Relaxed crystal structures

LuOF (P21/c), relaxed in r2SCAN+D4:
{"group": "P2_1/c", "cell": {"a": 5.458, "b": 5.388, "c": 5.479, "beta": 99.79}, "sites": [["Lu", "4e", 0.3064, 0.0262, 0.2135], ["O", "4e", 0.4602, 0.753, 0.4896], ["F", "4e", 0.056, 0.3226, 0.3475]]}

LuTeF7 (P4212), relaxed in r2SCAN+D4:
{"group": "P42_12", "cell": {"a": 5.25, "c": 8.941}, "sites": [["Lu", "2c", 0, 0.5, 0.1295], ["Te", "2c", 0, 0.5, 0.7457], ["F", "2c", 0, 0.5, 0.5404], ["F", "4e", 0.3048, 0.3048, 0], ["F", "8g", 0.1733, 0.198, 0.2819]]}

LuTeF7 (Cmme), relaxed in r2SCAN+D4:
{"group": "Cmme", "cell": {"a": 7.356, "b": 13.133, "c": 5.282}, "sites": [["Lu", "4a", 0.25, 0, 0], ["Te", "4g", 0, 0.25, 0.1779], ["F", "4g", 0, 0.25, 0.5263], ["F", "8m", 0, 0.0529, 0.8119], ["F", "16o", 0.1857, 0.1409, 0.2374]]}

LuO(NO3) (Pcca), relaxed in r2SCAN+D4:
{"group": "Pcca", "cell": {"a": 5.346, "b": 9.323, "c": 5.352}, "sites": [["Lu", "4c", 0, 0.1182, 0.25], ["O", "4d", 0.25, 0, 0.011], ["N", "4c", 0, 0.6518, 0.25], ["O", "4c", 0, 0.5243, 0.25], ["O", "8f", 0.1439, 0.7252, 0.3946]]}

LuTeF7 (P-1), relaxed in r2SCAN+D4:
{"group": "P-1", "cell": {"a": 6.977, "b": 7.212, "c": 6.353, "alpha": 57.33, "beta": 73.03, "gamma": 73.9}, "sites": [["Lu", "2i", 0.2332, 0.0679, 0.9886], ["Te", "2i", 0.7288, 0.3271, 0.2243], ["F", "2i", 0.9361, 0.2002, 0.8598], ["F", "2i", 0.4904, 0.1698, 1.0133], ["F", "2i", 0.0387, 0.2213, 0.2234], ["F", "2i", 0.7286, 0.0101, 0.3278], ["F", "2i", 0.7763, 0.5621, 0.2759], ["F", "2i", 0.4447, 0.365, 0.3457], ["F", "2i", 0.7327, 0.173, 0.5795]]}
